Relaxed surfaces of La2W2O9 (P-1)

Miller indices refer to the conventional cell with roughly a = 7.0 Å, b = 7.2 Å, c = 7.3 Å, alpha = 70.3°, beta = 83.6°, gamma = 85.3°. A slab's termination, or an adsorbate's site, needn't be the most stable one. Unless it was free, the lattice is the bulk crystal's, which may come from another functional.

A (121) slab (16 La, 72 O and 16 W atoms), relaxed in r2SCAN+rVV10:
104
Lattice="9.5361 0 0 -1.069 10.9954 0 0 0 28.799" pbc="T T F"
O 3.361 2.727 7.681
O 1.318 4.801 7.83
O 8.739 7.032 7.85
O 2.075 7.691 7.851
W 0.848 6.513 8.29
O -0.098 2.145 8.385
O 3.652 5.516 8.83
La 5.07 1.308 8.87
W 2.862 3.937 8.896
La 6.997 8.601 8.853
O 6.826 2.83 9.042
O 5.815 6.869 9.299
O -0.561 9.86 9.393
O 4.67 9.677 9.505
O 2.698 0.766 9.665
W 8.46 2.082 9.782
O 7.384 0.489 9.857
O 4.325 3.289 9.991
O 1.013 6.489 10.044
La 3.547 7.656 10.083
O 1.827 3.709 10.384
La 6.31 4.868 10.361
W 0.562 10.649 10.552
O 8.513 3.638 10.797
O 1.663 9.227 10.819
O 0.148 1.094 10.923
O 8.01 6.739 11.078
O 5.063 0.807 11.178
O 6.621 8.942 11.153
W 5.176 10.41 11.325
O 4.899 6.273 11.84
La 3.265 2.387 11.998
La 0.463 5.17 12.082
O 4.095 9.211 12.109
O -0.65 9.605 12.197
O 2.191 0.288 12.341
O 2.399 6.884 12.281
W 7.889 8.063 12.309
O 5.51 3.373 12.559
O 6.193 10.992 12.681
O 1.035 2.929 13.072
O 7.637 5.046 13.13
W 3.844 6.177 13.291
O -0.174 7.353 13.281
La 1.783 9.075 13.311
La 9.455 0.82 13.39
O 2.805 4.631 13.404
O 6.817 7.987 13.758
W 6.606 3.833 13.94
O 7.688 2.412 14.081
O 3.05 2.082 14.44
O 5.127 5.266 14.359
O 3.733 7.589 14.413
O 3.375 10.754 14.386
O 0.489 4.936 14.718
W 1.571 3.515 14.858
O 0.29 10.356 15.041
O 5.371 2.717 15.395
La 8.258 6.528 15.409
W 4.333 1.171 15.508
La 5.325 9.268 15.488
O 7.281 10.991 15.518
O 0.54 2.302 15.669
O 7.142 4.419 15.727
O 0.915 7.351 16.118
O 2.667 3.975 16.24
O 5.778 0.464 16.518
O 5.986 7.06 16.458
W -0.781 10.281 16.49
O 7.757 8.738 16.602
La 7.714 2.178 16.717
O 3.013 9.133 16.69
La 4.912 4.961 16.801
O 3.277 1.075 16.959
W 1.932 7.933 17.474
O 3.114 6.541 17.621
O 0.487 9.401 17.646
O 0.167 0.609 17.721
O 8.028 6.254 17.876
O -0.336 3.711 18.002
O 5.445 9.116 17.98
W 6.545 7.694 18.247
La 1.866 2.48 18.438
O 6.35 3.639 18.415
La 3.561 10.687 18.716
O 7.163 0.859 18.755
O 3.852 4.059 18.808
O 0.793 6.859 18.942
W -0.283 5.266 19.017
O 5.478 6.582 19.134
O 2.437 8.667 19.294
O 7.669 8.484 19.406
O 2.361 0.479 19.5
O 1.351 4.518 19.757
W 5.314 3.412 19.903
La 3.107 6.04 19.929
La 0.111 9.742 19.946
O 4.525 1.833 19.969
O 8.274 5.203 20.414
W 7.329 0.835 20.509
O 8.974 0.316 20.949
O 5.033 10.652 20.948
O 6.859 2.548 20.969
O 4.815 4.621 21.118
